Relaxed surfaces of AgBi2Te4 (R-3m)

Miller indices refer to the conventional cell with roughly a = 8.7 Å, c = 60.8 Å. A slab's termination, or an adsorbate's site, needn't be the most stable one. Unless it was free, the lattice is the bulk crystal's, which may come from another functional.

A (0001) slab (6 Ag, 12 Bi and 24 Te atoms), relaxed in RPBE:
42
Lattice="8.6168 0 0 -4.3084 7.4624 0 0 0 32.533" pbc="T T F"
Te 0 0 6.916
Te 4.308 0.045 6.981
Te 2.193 3.708 6.981
Te 6.423 3.708 6.981
Bi 0 2.493 8.72
Bi -2.149 6.216 8.72
Bi 2.149 6.216 8.72
Bi 4.308 2.487 9.017
Te 2.123 1.226 10.92
Te 6.494 1.226 10.92
Te 0 4.975 10.901
Te 4.308 5.011 10.92
Ag 4.308 0 12.462
Ag -2.154 3.731 12.462
Ag 2.154 3.731 12.462
Te 0 2.502 14.304
Te 4.308 2.487 14.286
Te -2.142 6.211 14.304
Te 2.142 6.211 14.304
Bi 2.154 1.244 16.267
Bi 6.463 1.244 16.267
Bi 0 4.975 16.267
Bi 4.308 4.975 16.267
Te 0 0 18.247
Te -2.142 3.738 18.229
Te 2.142 3.738 18.229
Te 0 7.448 18.229
Ag 0 2.487 20.071
Ag -2.154 6.219 20.071
Ag 2.154 6.219 20.071
Te 2.185 1.262 21.613
Te 6.432 1.262 21.613
Te 4.308 4.939 21.613
Te 0 4.975 21.632
Bi 0 0 23.516
Bi -2.149 3.734 23.813
Bi 2.149 3.734 23.813
Bi 0 7.457 23.813
Te 0 2.442 25.552
Te 4.308 2.487 25.617
Te -2.193 6.241 25.552
Te 2.193 6.241 25.552

A (0001) slab with CO added as an adsorbate (6 Ag, 12 Bi, 1 C, 1 O and 24 Te atoms), relaxed in RPBE with the first 34 atoms held:
44
Lattice="8.6168 0 0 -4.3084 7.4624 0 0 0 32.533" pbc="T T F"
Te 0 0 5.666
Te 4.308 0.045 5.731
Te 2.193 3.708 5.731
Te 6.423 3.708 5.731
Bi 0 2.493 7.47
Bi -2.149 6.216 7.47
Bi 2.149 6.216 7.47
Bi 4.308 2.487 7.767
Te 2.123 1.226 9.67
Te 6.494 1.226 9.67
Te 0 4.975 9.651
Te 4.308 5.011 9.67
Ag 4.308 0 11.212
Ag -2.154 3.731 11.212
Ag 2.154 3.731 11.212
Te 4.308 2.487 13.036
Te 0 2.502 13.054
Te -2.142 6.211 13.054
Te 2.142 6.211 13.054
Bi 2.154 1.244 15.017
Bi 6.463 1.244 15.017
Bi 0 4.975 15.017
Bi 4.308 4.975 15.017
Te 0 0 16.997
Te -2.142 3.738 16.979
Te 2.142 3.738 16.979
Te 0 7.448 16.979
Ag 0 2.487 18.821
Ag -2.154 6.219 18.821
Ag 2.154 6.219 18.821
Te 2.185 1.262 20.363
Te 6.432 1.262 20.363
Te 4.308 4.939 20.363
Te 0 4.975 20.382
Bi -4.308 7.462 22.273
Bi -2.149 3.735 22.582
Bi 2.149 3.734 22.581
Bi 0 7.455 22.581
Te 0 2.439 24.313
Te -2.196 6.243 24.314
Te 2.196 6.242 24.314
Te 4.309 2.487 24.378
C 2.016 2.745 28.659
O 2.12 3.85 28.919

A (0001) slab with CO2H added as an adsorbate (6 Ag, 12 Bi, 1 C, 1 H, 2 O and 24 Te atoms), relaxed in RPBE with the first 34 atoms held:
46
Lattice="8.6168 0 0 -4.3084 7.4624 0 0 0 32.533" pbc="T T F"
Te 0 0 5.666
Te 4.308 0.045 5.731
Te 2.193 3.708 5.731
Te 6.423 3.708 5.731
Bi 0 2.493 7.47
Bi -2.149 6.216 7.47
Bi 2.149 6.216 7.47
Bi 4.308 2.487 7.767
Te 2.123 1.226 9.67
Te 6.494 1.226 9.67
Te 0 4.975 9.651
Te 4.308 5.011 9.67
Ag 4.308 0 11.212
Ag -2.154 3.731 11.212
Ag 2.154 3.731 11.212
Te 4.308 2.487 13.036
Te 0 2.502 13.054
Te -2.142 6.211 13.054
Te 2.142 6.211 13.054
Bi 2.154 1.244 15.017
Bi 6.463 1.244 15.017
Bi 0 4.975 15.017
Bi 4.308 4.975 15.017
Te 0 0 16.997
Te -2.142 3.738 16.979
Te 2.142 3.738 16.979
Te 0 7.448 16.979
Ag 0 2.487 18.821
Ag -2.154 6.219 18.821
Ag 2.154 6.219 18.821
Te 2.185 1.262 20.363
Te 6.432 1.262 20.363
Te 4.308 4.939 20.363
Te 0 4.975 20.382
Bi 8.544 0.079 22.095
Bi 2.151 3.729 22.566
Bi 6.479 3.699 22.556
Bi 0.059 7.46 22.586
Te -0.002 2.41 24.268
Te 2.215 6.249 24.309
Te 4.318 2.488 24.366
Te -2.172 6.251 24.462
H 0.304 5.779 26.033
C -1.537 5.404 26.496
O -0.242 5.473 26.802
O -2.401 4.99 27.215
